Relaxed structures: R-3m PdCoO2(0001) on P-31m Ta2N(11-2-1)

15 cells of PdCoO2(0001) on 2 of Ta2N(11-2-1), with [41-50] along [2-1-13]; the film is strained by +2.5% and −3.3% in the plane and +0.4% along its normal. The learned potential PET-MAD placed the film on the substrate, for up to three pairs of terminations. DFT then relaxed up to 6 Å on each side of the interface, with the rest of the substrate held and the rest of the film rigid, and the same atoms of each slab alone.

The interface (30 Co, 30 N, 60 O, 30 Pd and 60 Ta atoms), relaxed in r2SCAN+rVV10:
210
Lattice="7.2185 0 0 -2.8547 14.152 0 0 0 35.84" pbc="T T F"
N -0.886 6.639 6.727
N -2.313 13.715 6.727
N 4.2 0.532 7.517
Ta 6.345 0.719 7.538
N 6.107 2.861 7.517
N 2.772 7.608 7.517
Ta 4.918 7.795 7.538
N 4.68 9.937 7.517
Ta 0.98 3.062 7.662
Ta 2.986 5.516 7.668
Ta -0.448 10.138 7.662
Ta 1.559 12.592 7.668
Ta 2.053 0.318 7.815
Ta 5.898 5.008 7.813
Ta 0.626 7.394 7.815
Ta 4.47 12.085 7.813
Ta 4.012 2.632 7.959
Ta 2.584 9.708 7.959
N 2.489 3.873 8.864
N 1.062 10.949 8.864
Ta 4.31 0.427 9.829
Ta 6.229 2.77 9.826
Ta 0.961 5.123 9.762
Ta 2.882 7.503 9.829
Ta 4.802 9.846 9.826
Ta -0.466 12.199 9.762
N 2.176 0.179 9.978
N 6.049 4.912 9.978
N 0.749 7.255 9.978
N 4.622 11.988 9.978
Ta 1.995 2.3 10.181
Ta 3.935 4.662 10.18
Ta -1.396 7.052 10.171
Ta 0.567 9.376 10.181
Ta 2.507 11.738 10.18
Ta -2.824 14.128 10.171
N 5.793 1.172 11.174
N 4.365 8.248 11.174
Ta 2.39 0.013 12.143
Ta 4.321 2.372 12.143
Ta 6.251 4.73 12.143
Ta 0.963 7.089 12.143
Ta 2.893 9.448 12.143
Ta 4.824 11.806 12.143
N 2.188 2.142 12.349
N 4.128 4.503 12.366
N 0.767 9.218 12.359
N 2.701 11.581 12.373
Ta 0.049 1.918 12.52
Ta 1.999 4.279 12.479
Ta 3.937 6.647 12.521
Ta -1.366 8.99 12.519
Ta 0.575 11.355 12.478
Ta 2.5 13.723 12.517
N 0.507 5.5 13.445
N -0.934 12.576 13.442
Ta 2.372 1.989 14.503
Ta 4.313 4.325 14.525
Ta -0.956 6.701 14.506
Ta 0.997 9.05 14.51
Ta 2.924 11.422 14.532
Ta -2.407 13.79 14.49
N 0.227 1.744 14.709
N 4.155 6.478 14.713
N -1.141 8.813 14.709
Ta -1.375 10.969 14.75
N 2.7 13.556 14.705
Ta 0.025 3.9 14.75
Ta 1.996 6.261 14.76
Ta 0.545 13.322 14.753
Ta 5.303 1.533 14.874
Ta 3.933 8.615 14.873
N 3.824 2.739 15.927
N 2.414 9.855 15.896
N 0.209 3.799 16.805
N 2.165 6.075 16.806
N -1.17 10.851 16.812
N 0.63 13.159 16.829
Ta 0.388 1.669 16.899
Ta 2.302 3.977 16.913
Ta 4.271 6.279 16.911
Ta -0.892 8.774 16.896
Ta 0.956 11.107 16.886
Ta 2.788 13.466 16.914
Ta 3.262 1.029 17.119
Ta 0.076 5.87 17.122
Ta -1.505 12.899 17.101
Ta 5.367 3.55 17.154
Ta 2.014 8.15 17.154
Ta 3.996 10.489 17.2
Pd 7.08 0.113 19.083
Pd 4.564 1.05 19.219
Pd 1.907 2.109 19.166
Pd 3.806 3.976 19.194
Pd 5.748 5.775 19.197
Pd 0.483 7.634 19.212
Pd 5.172 8.688 19.177
Pd 2.643 9.573 19.233
Pd 0.097 10.376 19.238
Pd 2.132 12.264 19.196
Pd 6.506 2.814 19.291
Pd 1.213 4.864 19.321
Pd 3.201 6.877 19.267
Pd 4.764 11.625 19.34
Pd -0.417 13.542 19.322
O 7.008 0.133 21.318
O 1.813 2.024 21.342
O 4.412 1.073 21.366
O 6.437 2.98 21.394
O 3.829 3.913 21.353
O 1.224 4.856 21.415
O 5.845 5.789 21.351
O 3.238 6.732 21.393
O 0.651 7.677 21.355
O 5.266 8.632 21.363
O 2.676 9.57 21.377
O 0.071 10.515 21.379
O 4.72 11.445 21.412
O 2.114 12.398 21.356
O -0.46 13.327 21.405
Co 2.847 0.759 22.335
Co 0.247 1.697 22.323
Co 4.863 2.645 22.332
Co 2.266 3.584 22.335
Co -0.339 4.534 22.35
Co 4.282 5.47 22.335
Co -0.916 7.361 22.325
Co 3.709 8.306 22.339
Co 1.113 9.246 22.336
Co 3.14 11.131 22.344
Co 0.555 12.077 22.343
Co -2.042 13.023 22.338
Co 2.587 13.966 22.318
Co 1.682 6.418 22.351
Co -1.479 10.186 22.35
O 1.272 0.438 23.294
O 5.899 1.377 23.295
O 3.297 2.322 23.297
O 0.7 3.26 23.306
O 5.31 4.209 23.304
O 2.72 5.15 23.309
O 0.109 6.105 23.307
O 4.742 7.039 23.3
O 2.141 7.986 23.306
O -0.452 8.917 23.302
O 4.169 9.867 23.31
O 1.576 10.808 23.305
O -1.014 11.76 23.312
O 3.608 12.705 23.298
O 1.026 13.649 23.303
Pd 1.275 0.437 25.295
Pd 5.897 1.38 25.295
Pd 3.3 2.324 25.295
Pd 0.704 3.267 25.295
Pd 5.326 4.211 25.295
Pd 2.729 5.154 25.295
Pd 0.133 6.098 25.295
Pd 4.755 7.041 25.295
Pd 2.159 7.984 25.295
Pd -0.438 8.928 25.295
Pd 4.184 9.871 25.295
Pd 1.588 10.815 25.295
Pd -1.009 11.758 25.295
Pd 3.613 12.702 25.295
Pd 1.017 13.645 25.295
O 1.283 0.437 27.26
O 5.906 1.381 27.26
O 3.309 2.324 27.26
O 0.713 3.268 27.26
O 5.335 4.211 27.26
O 2.738 5.155 27.26
O 0.141 6.098 27.26
O 4.764 7.042 27.26
O 2.167 7.985 27.26
O -0.429 8.929 27.26
O 4.193 9.872 27.26
O 1.596 10.816 27.26
O -1 11.759 27.26
O 3.622 12.703 27.26
O 1.025 13.646 27.26
Co 6.935 0.115 28.254
Co 4.338 1.058 28.254
Co 1.742 2.002 28.254
Co 6.364 2.945 28.254
Co 3.767 3.889 28.254
Co 1.171 4.832 28.254
Co 5.793 5.776 28.254
Co 3.196 6.719 28.254
Co 0.6 7.663 28.254
Co 5.222 8.606 28.254
Co 2.625 9.55 28.254
Co 0.029 10.493 28.254
Co 4.651 11.437 28.254
Co 2.054 12.38 28.254
Co -0.542 13.324 28.254
O 2.779 0.739 29.128
O 0.183 1.682 29.128
O 4.805 2.626 29.128
O 2.208 3.569 29.128
O -0.388 4.513 29.128
O 4.234 5.456 29.128
O 1.637 6.4 29.128
O -0.959 7.343 29.128
O 3.663 8.287 29.128
O 1.066 9.23 29.128
O -1.53 10.174 29.128
O 3.092 11.117 29.128
O 0.495 12.06 29.128
O -2.101 13.004 29.128
O 2.521 13.947 29.128

The strained slab of R-3m PdCoO2(0001) alone (30 Co, 60 O and 30 Pd atoms), relaxed in r2SCAN+rVV10:
120
Lattice="7.2185 0 0 -2.8547 14.152 0 0 0 23.04" pbc="T T F"
Pd 6.957 0.123 6.613
Pd 4.361 1.067 6.613
Pd 1.764 2.01 6.613
Pd 6.386 2.954 6.613
Pd 3.79 3.897 6.613
Pd 1.194 4.841 6.613
Pd 5.816 5.784 6.613
Pd 3.219 6.728 6.613
Pd 0.623 7.671 6.613
Pd 5.245 8.614 6.613
Pd 2.648 9.558 6.613
Pd 0.052 10.502 6.613
Pd 4.674 11.445 6.614
Pd 2.077 12.389 6.614
Pd -0.519 13.332 6.614
O 7.002 0.13 8.657
O 4.406 1.073 8.657
O 1.81 2.017 8.657
O 6.431 2.96 8.657
O 3.835 3.904 8.657
O 1.238 4.847 8.657
O 5.86 5.791 8.657
O 3.264 6.734 8.657
O 0.667 7.678 8.657
O 5.29 8.621 8.657
O 2.693 9.565 8.657
O 0.097 10.508 8.657
O 4.719 11.452 8.657
O 2.122 12.395 8.657
O -0.474 13.338 8.657
Co 2.84 0.753 9.621
Co 0.243 1.696 9.621
Co 4.865 2.639 9.621
Co 2.268 3.583 9.621
Co -0.328 4.527 9.621
Co 4.294 5.47 9.621
Co 1.698 6.414 9.621
Co -0.899 7.357 9.621
Co 3.723 8.3 9.621
Co 1.127 9.244 9.621
Co -1.47 10.187 9.621
Co 3.152 11.131 9.621
Co 0.556 12.074 9.621
Co -2.041 13.018 9.621
Co 2.581 13.961 9.621
O 1.273 0.432 10.59
O 5.895 1.375 10.59
O 3.298 2.319 10.59
O 0.702 3.262 10.59
O 5.324 4.205 10.589
O 2.727 5.149 10.59
O 0.131 6.092 10.59
O 4.753 7.036 10.59
O 2.157 7.979 10.59
O -0.44 8.923 10.59
O 4.182 9.866 10.59
O 1.585 10.809 10.59
O -1.011 11.753 10.59
O 3.611 12.697 10.59
O 1.014 13.64 10.59
Pd 1.276 0.431 12.589
Pd 5.899 1.374 12.589
Pd 3.302 2.318 12.589
Pd 0.706 3.261 12.589
Pd 5.328 4.205 12.589
Pd 2.731 5.148 12.589
Pd 0.135 6.092 12.589
Pd 4.757 7.035 12.589
Pd 2.16 7.979 12.589
Pd -0.436 8.922 12.589
Pd 4.186 9.866 12.589
Pd 1.589 10.809 12.589
Pd -1.007 11.752 12.589
Pd 3.615 12.696 12.589
Pd 1.018 13.639 12.589
O 1.285 0.431 14.553
O 5.907 1.375 14.553
O 3.311 2.318 14.553
O 0.714 3.262 14.553
O 5.336 4.205 14.553
O 2.74 5.149 14.553
O 0.143 6.092 14.553
O 4.765 7.036 14.553
O 2.169 7.979 14.553
O -0.428 8.923 14.553
O 4.194 9.866 14.553
O 1.598 10.81 14.553
O -0.999 11.753 14.553
O 3.623 12.697 14.553
O 1.027 13.64 14.553
Co 6.936 0.109 15.547
Co 4.34 1.053 15.547
Co 1.743 1.996 15.547
Co 6.365 2.939 15.547
Co 3.769 3.883 15.547
Co 1.173 4.827 15.547
Co 5.794 5.77 15.547
Co 3.198 6.713 15.547
Co 0.602 7.657 15.547
Co 5.224 8.6 15.547
Co 2.627 9.544 15.547
Co 0.031 10.487 15.547
Co 4.653 11.431 15.547
Co 2.056 12.374 15.547
Co -0.54 13.318 15.547
O 2.781 0.733 16.422
O 0.184 1.677 16.422
O 4.806 2.62 16.422
O 2.21 3.563 16.422
O -0.387 4.507 16.422
O 4.235 5.45 16.422
O 1.639 6.394 16.422
O -0.958 7.337 16.422
O 3.664 8.281 16.422
O 1.068 9.224 16.422
O -1.528 10.168 16.422
O 3.094 11.111 16.422
O 0.497 12.055 16.422
O -2.099 12.998 16.422
O 2.523 13.942 16.422

The interface (30 Co, 30 N, 60 O, 30 Pd and 60 Ta atoms), relaxed in r2SCAN+rVV10:
210
Lattice="7.2185 0 0 -2.8547 14.152 0 0 0 35.84" pbc="T T F"
N -0.886 6.639 6.851
N -2.313 13.715 6.851
N 4.2 0.532 7.642
N 6.107 2.861 7.642
N 2.772 7.608 7.642
N 4.68 9.937 7.642
Ta 6.345 0.719 7.663
Ta 4.918 7.795 7.663
Ta 0.98 3.062 7.787
Ta 2.986 5.516 7.792
Ta -0.448 10.138 7.787
Ta 1.559 12.592 7.792
Ta 2.053 0.318 7.94
Ta 5.898 5.008 7.938
Ta 0.626 7.394 7.94
Ta 4.47 12.085 7.938
Ta 4.012 2.632 8.084
Ta 2.584 9.708 8.084
N 2.489 3.873 8.989
N 1.062 10.949 8.989
Ta 0.961 5.123 9.887
Ta -0.466 12.199 9.887
Ta 4.31 0.427 9.954
Ta 6.229 2.77 9.951
Ta 2.882 7.503 9.954
Ta 4.802 9.846 9.951
N 2.176 0.179 10.103
N 6.049 4.912 10.102
N 0.749 7.255 10.103
N 4.622 11.988 10.102
Ta 1.995 2.3 10.306
Ta 3.935 4.662 10.305
Ta -1.396 7.052 10.296
Ta 0.567 9.376 10.306
Ta 2.507 11.738 10.305
Ta -2.824 14.128 10.296
N 5.793 1.172 11.299
N 4.365 8.248 11.299
Ta 2.39 0.013 12.268
Ta 4.321 2.372 12.268
Ta 6.251 4.73 12.268
Ta 0.963 7.089 12.268
Ta 2.893 9.448 12.268
Ta 4.824 11.806 12.268
N 2.185 2.151 12.47
N 4.125 4.509 12.497
N 0.758 9.216 12.483
N 2.696 11.585 12.486
Ta 0.046 1.927 12.64
Ta 1.999 4.288 12.603
Ta 3.919 6.649 12.649
Ta 0.567 11.352 12.595
Ta 2.481 13.725 12.64
Ta -1.379 9.002 12.652
N 0.498 5.508 13.569
N -0.92 12.573 13.567
Ta 2.426 2.001 14.615
Ta -0.988 6.713 14.611
Ta 0.963 9.027 14.629
Ta 2.908 11.392 14.642
Ta -2.403 13.771 14.618
Ta 4.342 4.325 14.661
N 0.243 1.757 14.771
N -1.177 8.822 14.842
N 2.709 13.544 14.802
Ta 0.038 3.905 14.864
Ta 1.968 6.28 14.885
N 4.123 6.479 14.854
Ta -1.357 10.984 14.892
Ta 0.562 13.289 14.897
Ta 5.307 1.52 15.044
Ta 3.915 8.628 15.058
N 3.863 2.752 16.107
N 2.393 9.817 16.094
Ta 0.536 1.651 16.846
Ta 0.829 11.064 16.818
N 0.256 3.768 16.939
N 2.127 6.123 16.928
N -1.249 10.898 16.949
Ta 2.337 4.012 16.973
Ta 4.258 6.281 17.014
N 0.691 13.15 16.975
Ta 2.809 13.363 17.022
Ta -1.056 8.724 17.051
Ta 0.022 5.873 17.182
Ta 3.264 1.012 17.303
Ta 3.939 10.776 17.333
Ta -1.441 12.998 17.324
Ta 5.459 3.562 17.351
Ta 1.946 8.177 17.352
O 7.184 0.137 18.036
O -1.383 6.989 18.099
O 1.955 2.38 18.288
O 3.836 4.532 18.44
O 3.293 7.376 18.906
O 2.826 10.111 18.926
O 4.431 1.698 18.963
O -1.793 9.258 18.979
O 0.318 11.137 19.027
O -2.377 11.943 18.987
O -0.445 13.947 19.027
O 1.056 5.484 19.087
O 0.781 8.328 19.06
O 2.305 13.095 19.076
O 6.329 3.57 19.195
Co 3.84 8.882 20.044
Co -1.312 10.791 20.047
Co 5.552 0.473 20.146
Co 2.824 1.397 20.113
Co 2.222 4.186 20.079
Co 1.725 6.993 20.087
Co -0.833 7.954 20.134
Co 1.26 9.875 20.091
Co 3.264 11.78 20.099
Co 0.674 12.71 20.055
Co 0.223 2.26 20.184
Co 4.792 3.262 20.166
Co -0.421 5.165 20.191
Co 4.387 6.077 20.167
Co -2.02 13.693 20.186
O 3.897 0.124 21.045
O 3.22 2.951 21.027
O 2.74 5.745 21.006
O 4.84 7.636 21.036
O 2.28 8.566 21.02
O -0.295 9.56 21.038
O 4.308 10.457 21.005
O 1.713 11.459 21.033
O -0.887 12.343 21.017
O 1.28 1.071 21.058
O 5.888 1.998 21.102
O 0.742 3.853 21.059
O 5.266 4.812 21.109
O 0.153 6.71 21.061
O 3.683 13.348 21.086
Pd 2.769 5.771 23.039
Pd 2.259 8.587 23.043
Pd 4.287 10.467 23.035
Pd 1.695 11.438 23.049
Pd -0.908 12.348 23.041
Pd 3.929 0.099 23.05
Pd 1.328 1.047 23.068
Pd 5.936 1.989 23.078
Pd 3.318 2.939 23.056
Pd 0.762 3.873 23.057
Pd 5.348 4.819 23.084
Pd 0.192 6.714 23.062
Pd 4.836 7.653 23.055
Pd -0.326 9.55 23.05
Pd 3.692 13.315 23.073
O 3.956 0.103 25.049
O 1.359 1.046 25.049
O 5.981 1.99 25.049
O 3.385 2.933 25.049
O 0.788 3.877 25.049
O 5.41 4.82 25.049
O 2.814 5.763 25.049
O 0.217 6.707 25.049
O 4.839 7.65 25.049
O 2.243 8.594 25.049
O -0.354 9.537 25.049
O 4.268 10.481 25.049
O 1.672 11.424 25.049
O -0.925 12.368 25.049
O 3.697 13.311 25.049
Co 7.01 0.725 26.012
Co 4.414 1.668 26.012
Co 1.817 2.612 26.012
Co 6.439 3.555 26.012
Co 3.843 4.499 26.012
Co 1.246 5.442 26.012
Co 5.868 6.386 26.012
Co 3.272 7.329 26.012
Co 0.675 8.273 26.012
Co 5.297 9.216 26.012
Co 2.701 10.16 26.012
Co 0.104 11.103 26.012
Co 4.726 12.047 26.012
Co 2.13 12.99 26.012
Co -0.466 13.934 26.012
O 5.444 0.404 26.956
O 2.847 1.348 26.956
O 0.251 2.291 26.956
O 4.873 3.235 26.956
O 2.276 4.178 26.956
O -0.32 5.122 26.956
O 4.302 6.065 26.956
O 1.706 7.009 26.956
O -0.891 7.952 26.956
O 3.731 8.896 26.956
O 1.135 9.839 26.956
O -1.462 10.783 26.956
O 3.16 11.726 26.956
O 0.564 12.669 26.956
O -2.033 13.613 26.956
Pd 5.444 0.395 29.023
Pd 2.848 1.338 29.023
Pd 0.251 2.281 29.023
Pd 4.873 3.225 29.023
Pd 2.277 4.168 29.023
Pd -0.32 5.112 29.023
Pd 4.302 6.055 29.023
Pd 1.706 6.999 29.023
Pd -0.891 7.942 29.023
Pd 3.731 8.886 29.023
Pd 1.135 9.829 29.023
Pd -1.462 10.773 29.023
Pd 3.16 11.716 29.023
Pd 0.564 12.66 29.023
Pd -2.033 13.603 29.023

The strained slab of R-3m PdCoO2(0001) alone (30 Co, 60 O and 30 Pd atoms), relaxed in r2SCAN+rVV10:
120
Lattice="7.2185 0 0 -2.8547 14.152 0 0 0 23.04" pbc="T T F"
O 7.061 0.71 6.595
O 4.465 1.653 6.595
O 1.868 2.597 6.595
O 6.49 3.54 6.595
O 3.894 4.484 6.595
O 1.297 5.427 6.595
O 5.919 6.371 6.595
O 3.323 7.314 6.595
O 0.727 8.258 6.595
O 5.348 9.201 6.595
O 2.752 10.144 6.595
O 0.155 11.088 6.594
O 4.778 12.031 6.595
O 2.181 12.975 6.595
O -0.415 13.918 6.595
Co 5.502 0.39 7.481
Co 2.906 1.334 7.481
Co 0.309 2.278 7.481
Co 4.931 3.221 7.481
Co 2.335 4.164 7.481
Co -0.262 5.108 7.481
Co 4.36 6.052 7.481
Co 1.764 6.995 7.481
Co -0.833 7.939 7.48
Co 3.789 8.882 7.481
Co 1.193 9.826 7.48
Co -1.404 10.769 7.481
Co 3.219 11.713 7.48
Co 0.622 12.655 7.481
Co -1.974 13.599 7.48
O 3.934 0.069 8.473
O 1.338 1.013 8.473
O 5.96 1.956 8.473
O 3.364 2.9 8.473
O 0.767 3.843 8.473
O 5.389 4.787 8.473
O 2.792 5.73 8.473
O 0.196 6.674 8.473
O 4.818 7.617 8.473
O 2.221 8.561 8.473
O -0.375 9.504 8.473
O 4.247 10.447 8.473
O 1.651 11.391 8.474
O -0.946 12.334 8.473
O 3.676 13.278 8.474
Pd 3.946 0.072 10.449
Pd 1.35 1.015 10.449
Pd 5.972 1.959 10.449
Pd 3.375 2.902 10.449
Pd 0.779 3.846 10.449
Pd 5.401 4.789 10.449
Pd 2.804 5.733 10.449
Pd 0.208 6.676 10.449
Pd 4.83 7.62 10.449
Pd 2.233 8.563 10.449
Pd -0.363 9.507 10.449
Pd 4.259 10.45 10.449
Pd 1.662 11.393 10.449
Pd -0.934 12.337 10.449
Pd 3.688 13.28 10.449
O 3.953 0.072 12.449
O 1.357 1.015 12.449
O 5.979 1.959 12.449
O 3.382 2.902 12.449
O 0.786 3.846 12.449
O 5.408 4.789 12.449
O 2.811 5.733 12.449
O 0.215 6.676 12.449
O 4.837 7.62 12.449
O 2.24 8.563 12.449
O -0.356 9.507 12.449
O 4.266 10.45 12.449
O 1.669 11.393 12.449
O -0.927 12.337 12.449
O 3.695 13.28 12.449
Co 7.008 0.694 13.411
Co 4.411 1.638 13.411
Co 1.815 2.581 13.411
Co 6.437 3.525 13.411
Co 3.84 4.468 13.411
Co 1.244 5.412 13.411
Co 5.866 6.355 13.411
Co 3.269 7.298 13.411
Co 0.673 8.242 13.411
Co 5.295 9.185 13.411
Co 2.698 10.129 13.411
Co 0.102 11.072 13.411
Co 4.724 12.016 13.411
Co 2.127 12.959 13.411
Co -0.469 13.903 13.411
O 5.441 0.373 14.355
O 2.845 1.317 14.355
O 0.249 2.26 14.355
O 4.87 3.204 14.355
O 2.274 4.147 14.355
O -0.323 5.091 14.355
O 4.3 6.034 14.355
O 1.703 6.978 14.355
O -0.893 7.921 14.355
O 3.729 8.865 14.355
O 1.132 9.808 14.355
O -1.464 10.752 14.355
O 3.158 11.695 14.355
O 0.561 12.639 14.355
O -2.035 13.582 14.355
Pd 5.442 0.364 16.423
Pd 2.845 1.307 16.423
Pd 0.249 2.251 16.423
Pd 4.871 3.194 16.423
Pd 2.274 4.138 16.423
Pd -0.322 5.081 16.423
Pd 4.3 6.024 16.423
Pd 1.703 6.968 16.423
Pd -0.893 7.911 16.423
Pd 3.729 8.855 16.423
Pd 1.132 9.798 16.423
Pd -1.464 10.742 16.423
Pd 3.158 11.685 16.423
Pd 0.561 12.629 16.423
Pd -2.035 13.572 16.423

The interface (30 Co, 30 N, 60 O, 30 Pd and 60 Ta atoms), relaxed in r2SCAN+rVV10:
210
Lattice="7.2185 0 0 -2.8547 14.152 0 0 0 35.84" pbc="T T F"
N 4.205 0.494 7.071
N 6.146 2.866 7.065
Ta 1.016 3.058 7.114
Ta 2.999 5.482 7.116
N 2.778 7.57 7.071
N 4.719 9.942 7.065
Ta -0.412 10.134 7.114
Ta 1.572 12.558 7.116
Ta 6.331 0.732 7.214
Ta 4.903 7.808 7.214
Ta 2.052 0.359 7.412
Ta 5.851 5.004 7.411
Ta 0.624 7.435 7.412
Ta 4.424 12.08 7.411
Ta 4.027 2.621 7.488
Ta 2.599 9.697 7.488
N 2.494 3.872 8.375
N 1.066 10.948 8.375
Ta 0.988 5.1 9.326
Ta -0.439 12.176 9.326
Ta 4.319 0.408 9.364
Ta 6.248 2.764 9.359
Ta 2.892 7.484 9.364
Ta 4.821 9.84 9.359
N 2.18 0.165 9.498
N 6.062 4.912 9.497
N 0.753 7.241 9.498
N 4.635 11.988 9.497
Ta 2.003 2.311 9.721
Ta 3.925 4.654 9.723
Ta -1.385 7.043 9.727
Ta 0.576 9.387 9.721
Ta 2.498 11.73 9.723
Ta -2.813 14.119 9.727
N 5.793 1.171 10.707
N 4.366 8.247 10.707
Ta 2.39 0.013 11.675
Ta 4.321 2.372 11.675
Ta 6.251 4.73 11.675
Ta 0.963 7.089 11.675
Ta 2.893 9.448 11.675
Ta 4.824 11.806 11.675
N 2.182 2.153 11.861
N 4.112 4.511 11.861
N 0.755 9.229 11.861
N 2.685 11.588 11.861
Ta 0.043 1.934 12.046
Ta 1.974 4.293 12.046
Ta 3.904 6.651 12.046
Ta -1.384 9.01 12.046
Ta 0.546 11.368 12.046
Ta 2.477 13.727 12.046
N 0.502 5.501 12.982
N -0.935 12.575 12.982
Ta 2.382 1.993 14.038
Ta -0.973 6.71 14.002
Ta 0.99 9.064 14.041
Ta -2.409 13.788 13.997
Ta 4.307 4.324 14.051
Ta 2.906 11.405 14.06
N 0.234 1.767 14.194
N 4.119 6.478 14.191
N -1.15 8.826 14.215
N 2.682 13.546 14.187
Ta 0.01 3.92 14.307
Ta 1.963 6.273 14.314
Ta -1.379 10.973 14.312
Ta 0.527 13.342 14.304
Ta 5.298 1.535 14.412
Ta 3.92 8.62 14.402
N 2.439 9.841 15.447
N 3.809 2.742 15.465
Ta 0.418 1.698 16.346
N 0.194 3.825 16.357
N 2.102 6.091 16.357
Ta 4.22 6.277 16.361
Ta -0.955 8.72 16.409
N -1.138 10.859 16.359
N 0.64 13.155 16.355
Ta 2.779 13.43 16.35
Ta 2.295 4.003 16.503
Ta 0.963 11.08 16.54
Ta 3.284 1.044 16.712
Ta 5.358 3.528 16.709
Ta 1.988 8.158 16.723
Ta -1.463 12.937 16.706
Ta 0.034 5.881 16.771
Ta 4.037 10.55 16.757
N 7.16 0.053 17.309
N 5.744 7.021 17.333
Pd 1.918 2.362 18.767
Pd 3.882 4.318 18.775
Pd 2.555 9.902 18.788
Pd 2.112 12.619 18.827
Pd 4.495 1.456 18.859
Pd 6.52 3.125 18.93
Pd 3.214 7.169 18.871
Pd 0.579 8.075 18.887
Pd 5.171 9.143 18.877
Pd 0.056 10.885 18.942
Pd 1.231 5.107 18.956
Pd 4.689 11.836 18.982
Pd -0.456 13.797 18.972
Pd 5.814 6.319 19.14
Pd 7.014 0.376 19.166
O 4.402 1.424 21.045
O 1.795 2.375 21.009
O 3.828 4.275 21.005
O 3.233 7.092 21.046
O 0.637 8.044 21.048
O 2.66 9.931 21.017
O 6.983 0.506 21.136
O 6.434 3.338 21.076
O 1.213 5.217 21.073
O 5.839 6.125 21.118
O 5.262 8.992 21.051
O 0.054 10.876 21.084
O 4.702 11.815 21.09
O 2.096 12.768 21.05
O -0.487 13.686 21.091
Co 5.409 0.175 22.043
Co 2.83 1.122 22.011
Co 0.24 2.072 22.039
Co 4.851 3.008 22.005
Co 2.26 3.945 21.996
Co 4.263 5.823 22.028
Co 1.675 6.78 22.021
Co -0.925 7.724 22.033
Co 3.693 8.665 22.005
Co 1.105 9.607 22.014
Co -1.496 10.547 22.037
Co 3.121 11.49 22.015
Co 0.539 12.436 22.032
Co -0.337 4.881 22.053
Co -2.053 13.376 22.056
O 1.27 0.802 22.998
O 5.878 1.753 22.998
O 3.285 2.686 22.974
O 0.71 3.628 22.993
O 5.298 4.562 22.996
O 2.699 5.507 22.986
O 0.112 6.465 23.001
O 4.72 7.402 22.991
O 2.134 8.346 22.984
O -0.46 9.284 22.991
O 4.145 10.222 22.989
O 1.565 11.168 22.989
O -1.026 12.109 23.004
O 3.586 13.052 23.001
O 0.99 14.009 22.996
Pd 1.262 0.797 24.984
Pd 5.884 1.74 24.984
Pd 3.287 2.684 24.984
Pd 0.691 3.627 24.984
Pd 5.313 4.571 24.984
Pd 2.716 5.514 24.984
Pd 0.12 6.458 24.984
Pd 4.742 7.401 24.984
Pd 2.145 8.345 24.984
Pd -0.451 9.288 24.984
Pd 4.171 10.232 24.984
Pd 1.574 11.175 24.984
Pd -1.022 12.119 24.984
Pd 3.6 13.062 24.984
Pd 1.003 14.006 24.984
O 1.27 0.798 26.948
O 5.892 1.741 26.948
O 3.296 2.685 26.948
O 0.699 3.628 26.948
O 5.321 4.572 26.948
O 2.725 5.515 26.948
O 0.128 6.458 26.948
O 4.75 7.402 26.948
O 2.154 8.345 26.948
O -0.443 9.289 26.948
O 4.18 10.232 26.948
O 1.583 11.176 26.948
O -1.013 12.119 26.948
O 3.609 13.063 26.948
O 1.012 14.006 26.948
Co 6.922 0.475 27.942
Co 4.325 1.419 27.942
Co 1.729 2.362 27.942
Co 6.351 3.306 27.942
Co 3.754 4.249 27.942
Co 1.158 5.193 27.942
Co 5.78 6.136 27.942
Co 3.183 7.08 27.942
Co 0.587 8.023 27.942
Co 5.209 8.966 27.942
Co 2.612 9.91 27.942
Co 0.016 10.853 27.942
Co 4.638 11.797 27.942
Co 2.041 12.74 27.942
Co -0.555 13.684 27.942
O 5.362 0.156 28.816
O 2.766 1.099 28.816
O 0.17 2.043 28.816
O 4.792 2.986 28.816
O 2.195 3.93 28.816
O -0.401 4.873 28.816
O 4.221 5.816 28.816
O 1.624 6.76 28.816
O -0.972 7.703 28.816
O 3.65 8.647 28.816
O 1.053 9.59 28.816
O -1.543 10.534 28.816
O 3.079 11.477 28.816
O 0.482 12.421 28.816
O -2.114 13.364 28.816
